Relaxed structures: P-1 HfZrO4(001) [baddeleyite (001)] on Pnma GdScO3(110)

2 cells of HfZrO4(001) on 1 of GdScO3(110), with [010] along [001]; the film is strained by +5.0% and −4.5% in the plane and −0.7% along its normal. The learned potential PET-MAD placed the film on the substrate, for up to three pairs of terminations. DFT then relaxed up to 6 Å on each side of the interface, with the rest of the substrate held and the rest of the film rigid, and the same atoms of each slab alone.

The interface (16 Gd, 16 Hf, 112 O, 16 Sc and 16 Zr atoms), relaxed in r2SCAN+rVV10:
176
Lattice="5.4513 0 0 0 9.773 0 0 0 53.76" pbc="T T F"
O 0.707 5.683 7.225
Gd 2.661 5.279 7.791
O 3.465 7.31 7.759
O 3.905 3.259 7.939
Sc 5.277 6.836 8.476
Sc 2.583 2.095 8.767
O 1.358 0.517 8.974
O 1.79 3.822 9.437
Gd 2.694 8.535 9.452
O 4.29 5.502 9.702
O 1.557 6.651 9.806
Gd 5.114 3.49 9.853
O 4.806 8.36 9.97
O 3.841 1.464 10.176
Sc 0.119 0.343 10.721
Sc 2.611 5.218 10.896
O 1.7 9.027 11.458
O 0.758 2.154 11.609
Gd 0.074 7.066 11.704
O 3.744 3.739 11.896
O 1.027 5.046 12.139
O 3.398 6.632 12.237
Gd 2.862 1.687 12.28
O 4.422 9.542 12.525
Sc 0 3.542 13.119
Sc 2.726 8.429 13.119
O 1.041 7.361 13.719
O 2.046 0.432 14.038
Gd 2.626 5.353 13.99
O 4.41 2.096 14.24
O 1.685 3.303 14.32
O 4.771 4.967 14.523
Gd 5.352 0.046 14.57
O 3.767 7.811 14.841
Sc 2.726 1.857 15.442
Sc 0 6.743 15.442
O 1.685 5.675 16.042
Gd 0.1 3.667 16.313
O 0.68 8.519 16.361
O 3.767 0.41 16.563
O 1.041 1.617 16.643
O 3.406 3.281 16.845
Gd 2.825 8.133 16.893
O 4.41 6.126 17.164
Sc 0 0.171 17.764
Sc 2.726 5.057 17.764
O 1.041 3.989 18.365
Gd 2.626 1.981 18.636
O 2.046 6.834 18.683
O 4.41 8.498 18.885
O 1.685 9.704 18.966
O 4.771 1.595 19.168
Gd 5.352 6.447 19.216
O 3.767 4.44 19.487
Sc 0 3.372 20.087
Sc 2.726 8.258 20.087
O 1.695 2.312 20.735
Gd 0.126 0.307 20.99
O 0.635 5.147 20.985
O 3.654 6.787 21.197
O 1.014 7.994 21.232
Gd 2.778 4.691 21.533
O 3.418 9.671 21.537
O 4.418 2.799 21.797
Sc 5.359 6.591 22.268
Sc 2.811 1.682 22.501
O 1.228 0.518 23.09
O 2.041 3.463 23.348
Gd 2.555 8.21 23.36
O 4.233 5.209 23.473
O 4.825 8.223 23.532
O 1.38 6.197 23.587
Gd 5.286 3.295 23.889
O 4.064 1.441 24.193
Sc 5.435 0.076 24.582
Sc 2.533 4.962 24.812
O 3.193 6.814 25.217
Gd 5.327 6.884 25.311
O 1.402 8.537 25.472
O 1.091 3.729 25.869
O 3.888 3.939 26.046
O 4.289 8.918 26.166
O 1.24 1.075 26.646
O 1.35 5.987 26.833
Zr 2.625 7.677 26.971
Zr 2.464 2.646 27.059
Hf 5.312 4.636 27.476
Hf 5.314 0.022 27.647
O 4.28 6.434 27.623
O 4.077 1.579 27.815
O 1.011 8.225 28.441
O 1.017 3.213 28.494
O 3.592 3.83 28.697
O 3.609 8.676 28.707
O 0.372 5.422 29.47
O 0.4 0.641 29.587
Hf 4.798 7.17 29.64
Hf 4.737 2.346 29.753
Zr 2.062 4.428 30.086
Zr 2.078 9.272 30.103
O 3.114 1.255 30.342
O 3.118 6.154 30.285
O 0.849 2.926 31.102
O 0.858 7.78 31.066
O 3.748 3.466 31.309
O 3.765 8.327 31.296
O 1.504 0.215 32.095
O 1.504 5.102 32.095
Zr 2.572 1.938 32.306
Zr 2.572 6.824 32.306
Hf 5.285 4.024 32.693
Hf 5.285 8.91 32.693
O 4.253 0.871 32.904
O 4.253 5.757 32.904
O 1.017 2.518 33.688
O 1.017 7.405 33.688
O 3.622 3.045 33.898
O 3.622 7.931 33.898
O 0.388 4.695 34.677
O 0.388 9.582 34.677
Hf 4.804 1.541 34.893
Hf 4.804 6.427 34.893
Zr 2.067 3.624 35.281
Zr 2.067 8.511 35.281
O 3.134 0.461 35.489
O 3.134 5.347 35.489
O 0.878 2.11 36.281
O 0.878 6.996 36.281
O 3.768 2.63 36.493
O 3.768 7.516 36.493
O 1.516 4.279 37.283
O 1.516 9.165 37.283
Zr 2.583 1.115 37.494
Zr 2.583 6.001 37.494
Hf 5.297 3.2 37.882
Hf 5.297 8.087 37.882
O 4.265 0.047 38.092
O 4.265 4.934 38.092
O 1.029 1.695 38.876
O 1.029 6.582 38.876
O 3.634 2.222 39.087
O 3.634 7.108 39.087
O 0.4 3.872 39.866
O 0.4 8.758 39.866
Hf 4.816 0.717 40.081
Hf 4.816 5.604 40.081
Zr 2.079 2.801 40.469
Zr 2.079 7.687 40.469
O 3.146 4.524 40.677
O 3.146 9.411 40.677
O 0.87 1.306 41.452
O 0.87 6.193 41.452
O 3.773 1.819 41.734
O 3.773 6.705 41.734
O 1.504 3.503 42.421
O 1.504 8.389 42.421
Zr 2.614 0.303 42.715
Zr 2.614 5.189 42.715
Hf 5.336 2.418 43.062
Hf 5.336 7.304 43.062
O 4.239 4.131 43.345
O 4.239 9.018 43.345
O 1.106 0.995 44.011
O 1.106 5.881 44.011
O 3.689 1.435 44.484
O 3.689 6.322 44.484
O 0.595 3.275 44.939
O 0.595 8.162 44.939
Hf 4.823 4.789 45.385
Hf 4.823 9.676 45.385
Zr 2.013 2.119 45.647
Zr 2.013 7.005 45.647
O 3.298 3.733 46.135
O 3.298 8.619 46.135
O 0.666 0.956 46.571
O 0.666 5.842 46.571

The strained slab of P-1 HfZrO4(001) [baddeleyite (001)] alone (16 Hf, 64 O and 16 Zr atoms), relaxed in r2SCAN+rVV10:
96
Lattice="5.4513 0 0 0 9.773 0 0 0 33.6" pbc="T T F"
O 3.992 3.796 6.625
O 3.992 8.683 6.625
O 1.358 0.998 7.092
O 1.358 5.885 7.092
Zr 2.641 2.642 7.541
Zr 2.641 7.529 7.541
Hf 5.271 4.844 7.821
Hf 5.271 9.731 7.821
O 4.054 1.479 8.245
O 4.054 6.366 8.245
O 0.955 3.31 8.719
O 0.955 8.196 8.719
O 3.539 3.754 9.177
O 3.539 8.641 9.177
O 0.382 0.605 9.866
O 0.382 5.492 9.866
Hf 4.757 2.328 10.13
Hf 4.757 7.215 10.13
Zr 2.027 4.445 10.477
Zr 2.027 9.332 10.477
O 3.128 1.248 10.759
O 3.128 6.135 10.759
O 0.867 2.923 11.458
O 0.867 7.81 11.458
O 3.77 3.447 11.731
O 3.77 8.334 11.731
O 1.496 0.225 12.508
O 1.496 5.112 12.508
Zr 2.563 1.948 12.719
Zr 2.563 6.834 12.719
Hf 5.277 4.034 13.107
Hf 5.277 8.92 13.107
O 4.245 0.881 13.317
O 4.245 5.767 13.317
O 1.009 2.528 14.101
O 1.009 7.415 14.101
O 3.614 3.055 14.312
O 3.614 7.941 14.312
O 0.38 4.705 15.091
O 0.38 9.592 15.091
Hf 4.796 1.551 15.306
Hf 4.796 6.437 15.306
Zr 2.059 3.634 15.694
Zr 2.059 8.52 15.694
O 3.126 0.471 15.902
O 3.126 5.357 15.902
O 0.87 2.119 16.694
O 0.87 7.006 16.694
O 3.76 2.64 16.907
O 3.76 7.526 16.907
O 1.508 4.288 17.697
O 1.508 9.175 17.697
Zr 2.575 1.124 17.908
Zr 2.575 6.011 17.908
Hf 5.289 3.21 18.295
Hf 5.289 8.097 18.295
O 4.256 0.057 18.506
O 4.256 4.944 18.506
O 1.021 1.705 19.29
O 1.021 6.591 19.29
O 3.626 2.231 19.5
O 3.626 7.118 19.5
O 0.392 3.882 20.279
O 0.392 8.768 20.279
Hf 4.807 0.727 20.495
Hf 4.807 5.614 20.495
Zr 2.071 2.81 20.883
Zr 2.071 7.697 20.883
O 3.138 4.534 21.09
O 3.138 9.42 21.09
O 0.862 1.316 21.865
O 0.862 6.203 21.865
O 3.765 1.829 22.148
O 3.765 6.715 22.148
O 1.496 3.513 22.835
O 1.496 8.399 22.835
Zr 2.606 0.312 23.129
Zr 2.606 5.199 23.129
Hf 5.328 2.427 23.475
Hf 5.328 7.314 23.475
O 4.231 4.141 23.758
O 4.231 9.028 23.758
O 1.098 1.005 24.424
O 1.098 5.891 24.424
O 3.681 1.445 24.898
O 3.681 6.332 24.898
O 0.587 3.285 25.353
O 0.587 8.171 25.353
Hf 4.815 4.799 25.798
Hf 4.815 9.685 25.798
Zr 2.004 2.128 26.06
Zr 2.004 7.015 26.06
O 3.29 3.742 26.548
O 3.29 8.629 26.548
O 0.658 0.966 26.984
O 0.658 5.852 26.984

The interface (16 Gd, 16 Hf, 112 O, 16 Sc and 16 Zr atoms), relaxed in r2SCAN+rVV10:
176
Lattice="5.4513 0 0 0 9.773 0 0 0 53.76" pbc="T T F"
Gd 5.375 0.521 7.22
O 0.87 8.329 7.307
O 3.296 0.3 7.392
O 4.714 2.641 7.717
Sc 2.9 2.1 8.388
Sc 0.083 6.921 8.416
O 1.106 0.939 8.964
Gd 2.503 8.824 9.085
O 2.061 3.769 9.159
O 4.594 5.444 9.476
O 1.663 6.761 9.544
O 4.682 8.322 9.609
Gd 0.001 3.383 9.681
O 3.759 1.384 10.041
Sc 2.783 5.214 10.45
Sc 5.447 0.323 10.677
O 1.646 9.017 11.177
O 0.696 2.107 11.496
Gd 0.11 6.95 11.476
O 3.778 3.768 11.671
O 1.114 4.98 11.788
O 3.432 6.636 11.978
Gd 2.821 1.779 12.054
O 4.394 9.528 12.323
Sc 0 3.542 12.863
Sc 2.726 8.429 12.863
O 1.041 7.361 13.464
Gd 2.626 5.353 13.735
O 2.046 0.432 13.782
O 4.41 2.096 13.984
O 1.685 3.303 14.065
Gd 5.352 0.046 14.314
O 4.771 4.967 14.267
O 3.767 7.811 14.586
Sc 2.726 1.857 15.186
Sc 0 6.743 15.186
O 1.685 5.675 15.787
Gd 0.1 3.667 16.058
O 0.68 8.519 16.105
O 3.767 0.41 16.307
O 1.041 1.617 16.388
O 3.406 3.281 16.59
Gd 2.825 8.133 16.637
O 4.41 6.126 16.909
Sc 0 0.171 17.509
Sc 2.726 5.057 17.509
O 1.041 3.989 18.11
Gd 2.626 1.981 18.381
O 2.046 6.834 18.428
O 4.41 8.498 18.63
O 1.685 9.704 18.711
O 4.771 1.595 18.913
Gd 5.352 6.447 18.96
O 3.767 4.44 19.232
Sc 0 3.372 19.832
Sc 2.726 8.258 19.832
O 1.617 2.22 20.376
Gd 0.129 0.289 20.682
O 0.688 5.135 20.86
O 3.864 6.878 20.988
O 1.077 8.051 21.106
O 3.422 9.676 21.132
Gd 2.872 4.862 21.422
O 4.417 2.78 21.478
Sc 2.773 1.696 21.944
Sc 0.07 6.6 22.321
O 1.13 0.597 22.818
O 2.101 3.239 23.042
Gd 2.646 8.552 22.976
O 4.416 5.091 23.24
O 1.92 6.43 23.278
Gd 5.439 3.12 23.438
O 3.926 0.997 23.539
O 4.614 7.893 23.825
Sc 5.39 9.703 24.492
Sc 3.258 5.809 24.745
Gd 2.587 1.808 25.123
O 0.376 1.941 25.344
O 1.869 9.311 25.323
O 2.518 4.1 25.475
O 4.274 0.252 26.198
O 4.622 5.371 26.209
O 2.103 6.852 26.678
Zr 2.901 8.788 27.113
O 2.198 2.14 27.348
Hf 0.212 1.366 27.436
Zr 3.072 4.086 27.37
Hf 0.328 6.253 27.533
O 4.624 7.84 27.746
O 4.756 3.053 27.802
O 1.359 9.522 28.326
O 1.439 4.696 28.516
O 4.023 0.323 28.706
O 4.118 5.28 28.813
O 0.929 6.986 29.489
O 0.719 1.927 29.596
Hf 5.262 8.714 29.71
Hf 5.306 3.752 29.779
Zr 2.518 1.047 30.009
Zr 2.557 5.92 30.13
O 3.531 2.791 30.267
O 3.634 7.618 30.331
O 1.369 4.395 31.113
O 1.38 9.287 31.055
O 4.261 0.056 31.305
O 4.279 4.919 31.336
O 2.002 1.714 32.098
O 2.002 6.6 32.098
Zr 3.069 3.436 32.309
Zr 3.069 8.323 32.309
Hf 0.331 0.635 32.696
Hf 0.331 5.522 32.696
O 4.75 2.369 32.907
O 4.75 7.255 32.907
O 1.514 4.017 33.691
O 1.514 8.903 33.691
O 4.119 4.543 33.901
O 4.119 9.43 33.901
O 0.885 1.307 34.681
O 0.885 6.194 34.681
Hf 5.301 3.039 34.896
Hf 5.301 7.925 34.896
Zr 2.565 0.236 35.284
Zr 2.565 5.122 35.284
O 3.631 1.959 35.492
O 3.631 6.845 35.492
O 1.375 3.608 36.284
O 1.375 8.494 36.284
O 4.265 4.128 36.496
O 4.265 9.014 36.496
O 2.014 0.89 37.286
O 2.014 5.777 37.286
Zr 3.081 2.613 37.497
Zr 3.081 7.499 37.497
Hf 0.343 4.699 37.885
Hf 0.343 9.585 37.885
O 4.762 1.546 38.095
O 4.762 6.432 38.095
O 1.526 3.193 38.879
O 1.526 8.08 38.879
O 4.131 3.72 39.09
O 4.131 8.606 39.09
O 0.897 0.484 39.869
O 0.897 5.37 39.869
Hf 5.313 2.215 40.084
Hf 5.313 7.102 40.084
Zr 2.576 4.299 40.472
Zr 2.576 9.185 40.472
O 3.643 1.135 40.68
O 3.643 6.022 40.68
O 1.367 2.804 41.455
O 1.367 7.691 41.455
O 4.271 3.317 41.737
O 4.271 8.204 41.737
O 2.001 0.115 42.424
O 2.001 5.001 42.424
Zr 3.111 1.801 42.718
Zr 3.111 6.687 42.718
Hf 0.382 3.916 43.065
Hf 0.382 8.802 43.065
O 4.736 0.743 43.348
O 4.736 5.63 43.348
O 1.603 2.493 44.014
O 1.603 7.38 44.014
O 4.186 2.933 44.487
O 4.186 7.82 44.487
O 1.092 4.773 44.942
O 1.092 9.659 44.942
Hf 5.321 1.401 45.388
Hf 5.321 6.287 45.388
Zr 2.51 3.617 45.65
Zr 2.51 8.503 45.65
O 3.795 0.344 46.138
O 3.795 5.231 46.138
O 1.163 2.454 46.574
O 1.163 7.34 46.574

The interface (16 Gd, 16 Hf, 112 O, 16 Sc and 16 Zr atoms), relaxed in r2SCAN+rVV10:
176
Lattice="5.4513 0 0 0 9.773 0 0 0 53.76" pbc="T T F"
Gd 5.375 0.521 7.217
O 0.87 8.329 7.304
O 3.296 0.3 7.389
O 4.714 2.641 7.714
Sc 2.9 2.1 8.385
Sc 0.083 6.921 8.413
O 1.106 0.939 8.961
Gd 2.503 8.824 9.082
O 2.061 3.769 9.157
O 4.594 5.444 9.473
O 1.663 6.761 9.541
O 4.682 8.322 9.606
Gd 0.001 3.383 9.678
O 3.759 1.384 10.039
Sc 2.783 5.214 10.447
Sc 5.447 0.323 10.674
O 1.646 9.017 11.174
O 0.696 2.107 11.493
Gd 0.11 6.95 11.473
O 3.778 3.768 11.668
O 1.114 4.98 11.785
O 3.432 6.636 11.975
Gd 2.821 1.779 12.051
O 4.394 9.528 12.32
Sc 0 3.542 12.86
Sc 2.726 8.429 12.86
O 1.041 7.361 13.461
Gd 2.626 5.353 13.732
O 2.046 0.432 13.78
O 4.41 2.096 13.982
O 1.685 3.303 14.062
Gd 5.352 0.046 14.312
O 4.771 4.967 14.264
O 3.767 7.811 14.583
Sc 2.726 1.857 15.183
Sc 0 6.743 15.183
O 1.685 5.675 15.784
Gd 0.1 3.667 16.055
O 0.68 8.519 16.102
O 3.767 0.41 16.304
O 1.041 1.617 16.385
O 3.406 3.281 16.587
Gd 2.825 8.133 16.634
O 4.41 6.126 16.906
Sc 0 0.171 17.506
Sc 2.726 5.057 17.506
O 1.041 3.989 18.107
Gd 2.626 1.981 18.378
O 2.046 6.834 18.425
O 4.41 8.498 18.627
O 1.685 9.704 18.708
O 4.771 1.595 18.91
Gd 5.352 6.447 18.957
O 3.767 4.44 19.229
Sc 0 3.372 19.829
Sc 2.726 8.258 19.829
O 1.618 2.222 20.372
Gd 0.132 0.287 20.681
O 0.684 5.131 20.862
O 3.858 6.879 20.988
O 1.077 8.047 21.098
O 3.424 9.677 21.124
Gd 2.871 4.863 21.422
O 4.418 2.787 21.477
Sc 2.778 1.698 21.94
Sc 0.058 6.604 22.326
O 1.14 0.595 22.807
O 2.113 3.243 23.047
Gd 2.649 8.548 22.967
O 4.397 5.101 23.255
O 1.906 6.429 23.28
Gd 5.444 3.143 23.435
O 3.92 0.996 23.529
O 4.631 7.916 23.792
Sc 5.391 9.712 24.474
Sc 3.192 5.776 24.77
Gd 2.578 1.811 25.109
O 0.363 1.944 25.316
O 1.849 9.341 25.355
O 2.415 4.11 25.515
O 4.27 0.218 26.178
O 4.581 5.291 26.215
O 2.114 6.876 26.624
Hf 2.906 8.781 27.102
O 2.217 2.116 27.334
Zr 0.225 1.318 27.419
Hf 3.073 4.034 27.379
Zr 0.34 6.213 27.483
O 4.608 7.786 27.719
O 4.754 3.002 27.796
O 1.387 9.472 28.328
O 1.468 4.658 28.503
O 3.989 0.261 28.695
O 4.083 5.224 28.813
O 0.928 6.917 29.472
O 0.727 1.857 29.596
Zr 5.245 8.642 29.703
Zr 5.293 3.683 29.781
Hf 2.518 0.975 30.026
Hf 2.551 5.86 30.126
O 3.512 2.718 30.271
O 3.607 7.558 30.332
O 1.382 4.341 31.104
O 1.388 9.225 31.054
O 4.212 0.003 31.296
O 4.236 4.861 31.332
O 1.993 1.666 32.083
O 1.993 6.553 32.083
Hf 3.029 3.398 32.298
Hf 3.029 8.284 32.298
Zr 0.314 0.595 32.686
Zr 0.314 5.481 32.686
O 4.699 2.318 32.894
O 4.699 7.205 32.894
O 1.504 3.967 33.686
O 1.504 8.853 33.686
O 4.065 4.487 33.898
O 4.065 9.374 33.898
O 0.865 1.249 34.688
O 0.865 6.136 34.688
Zr 5.25 2.972 34.899
Zr 5.25 7.858 34.899
Hf 2.536 0.171 35.287
Hf 2.536 5.058 35.287
O 3.568 1.905 35.497
O 3.568 6.791 35.497
O 1.353 3.552 36.281
O 1.353 8.439 36.281
O 4.199 4.079 36.492
O 4.199 8.965 36.492
O 1.982 0.843 37.271
O 1.982 5.729 37.271
Hf 3.017 2.575 37.486
Hf 3.017 7.461 37.486
Zr 0.302 4.658 37.874
Zr 0.302 9.544 37.874
O 4.687 1.495 38.082
O 4.687 6.381 38.082
O 1.492 3.143 38.874
O 1.492 8.03 38.874
O 4.053 3.664 39.087
O 4.053 8.55 39.087
O 0.854 0.426 39.877
O 0.854 5.312 39.877
Zr 5.238 2.148 40.088
Zr 5.238 7.035 40.088
Hf 2.524 4.234 40.475
Hf 2.524 9.121 40.475
O 3.556 1.081 40.686
O 3.556 5.968 40.686
O 1.312 2.76 41.447
O 1.312 7.646 41.447
O 4.159 3.273 41.736
O 4.159 8.16 41.736
O 1.928 0.083 42.409
O 1.928 4.969 42.409
Hf 3.017 1.769 42.709
Hf 3.017 6.655 42.709
Zr 0.301 3.901 43.052
Zr 0.301 8.787 43.052
O 4.621 0.703 43.35
O 4.621 5.589 43.35
O 1.527 2.467 43.999
O 1.527 7.354 43.999
O 4.054 2.865 44.501
O 4.054 7.751 44.501
O 1.015 4.75 44.937
O 1.015 9.637 44.937
Zr 5.211 1.347 45.436
Zr 5.211 6.233 45.436
Hf 2.413 3.57 45.625
Hf 2.413 8.457 45.625
O 3.701 0.241 46.172
O 3.701 5.127 46.172
O 1.095 2.41 46.576
O 1.095 7.296 46.576

The strained slab of P-1 HfZrO4(001) [baddeleyite (001)] alone (16 Hf, 64 O and 16 Zr atoms), relaxed in r2SCAN+rVV10:
96
Lattice="5.4513 0 0 0 9.773 0 0 0 33.6" pbc="T T F"
O 4.486 0.342 6.613
O 4.486 5.228 6.613
O 1.888 2.486 7.069
O 1.888 7.373 7.068
Hf 3.169 4.084 7.568
Hf 3.169 8.971 7.569
Zr 0.355 1.4 7.77
Zr 0.355 6.287 7.77
O 4.566 2.904 8.243
O 4.566 7.79 8.243
O 1.505 4.761 8.707
O 1.505 9.648 8.707
O 4.037 0.294 9.18
O 4.037 5.18 9.18
O 0.921 2.034 9.86
O 0.921 6.92 9.86
Zr 5.27 3.743 10.135
Zr 5.27 8.629 10.135
Hf 2.547 0.988 10.482
Hf 2.547 5.875 10.482
O 3.629 2.673 10.767
O 3.629 7.56 10.767
O 1.407 4.36 11.456
O 1.407 9.246 11.456
O 4.251 4.881 11.733
O 4.251 9.768 11.733
O 2.011 1.672 12.497
O 2.011 6.559 12.497
Hf 3.046 3.404 12.712
Hf 3.046 8.29 12.712
Zr 0.331 0.601 13.1
Zr 0.331 5.487 13.1
O 4.716 2.324 13.308
O 4.716 7.211 13.308
O 1.521 3.973 14.1
O 1.521 8.859 14.1
O 4.082 4.493 14.313
O 4.082 9.38 14.313
O 0.882 1.255 15.103
O 0.882 6.142 15.103
Zr 5.267 2.978 15.313
Zr 5.267 7.864 15.313
Hf 2.553 0.177 15.701
Hf 2.553 5.064 15.701
O 3.585 1.911 15.911
O 3.585 6.797 15.911
O 1.37 3.558 16.695
O 1.37 8.445 16.695
O 4.216 4.085 16.906
O 4.216 8.971 16.906
O 1.999 0.849 17.685
O 1.999 5.735 17.685
Hf 3.034 2.58 17.901
Hf 3.034 7.467 17.901
Zr 0.32 4.664 18.289
Zr 0.32 9.55 18.289
O 4.704 1.5 18.496
O 4.704 6.387 18.496
O 1.509 3.149 19.289
O 1.509 8.036 19.289
O 4.07 3.67 19.501
O 4.07 8.556 19.501
O 0.871 0.432 20.291
O 0.871 5.318 20.291
Zr 5.255 2.154 20.502
Zr 5.255 7.041 20.502
Hf 2.541 4.24 20.889
Hf 2.541 9.127 20.889
O 3.574 1.087 21.1
O 3.574 5.974 21.1
O 1.329 2.766 21.861
O 1.329 7.652 21.861
O 4.176 3.279 22.151
O 4.176 8.166 22.151
O 1.945 0.088 22.823
O 1.945 4.975 22.823
Hf 3.034 1.775 23.123
Hf 3.034 6.661 23.123
Zr 0.319 3.907 23.467
Zr 0.319 8.793 23.467
O 4.638 0.709 23.764
O 4.638 5.595 23.764
O 1.544 2.473 24.413
O 1.544 7.36 24.413
O 4.071 2.871 24.915
O 4.071 7.757 24.915
O 1.032 4.756 25.352
O 1.032 9.643 25.352
Zr 5.228 1.353 25.85
Zr 5.228 6.239 25.85
Hf 2.43 3.576 26.04
Hf 2.43 8.462 26.04
O 3.718 0.247 26.586
O 3.718 5.133 26.586
O 1.112 2.416 26.991
O 1.112 7.302 26.991
